Relaxed crystal structures

Fe2RuGe (F-43m), relaxed in r2SCAN:
{"group": "F-43m", "cell": {"a": 5.866}, "sites": [["Ge", "4a", 0, 0, 0], ["Fe", "4b", 0.5, 0.5, 0.5], ["Fe", "4c", 0.25, 0.25, 0.25], ["Ru", "4d", 0.75, 0.75, 0.75]]}

MnFe2As (P4/mmm), relaxed in r2SCAN:
{"group": "P4/mmm", "cell": {"a": 3.639, "c": 3.927}, "sites": [["As", "1a", 0, 0, 0], ["Mn", "1c", 0.5, 0.5, 0], ["Fe", "2e", 0, 0.5, 0.5]]}

Fe6SnGe (P4/mmm), relaxed in r2SCAN:
{"group": "P4/mmm", "cell": {"a": 3.776, "c": 7.386}, "sites": [["Ge", "1a", 0, 0, 0], ["Sn", "1b", 0, 0, 0.5], ["Fe", "1c", 0.5, 0.5, 0], ["Fe", "1d", 0.5, 0.5, 0.5], ["Fe", "4i", 0, 0.5, 0.2383]]}
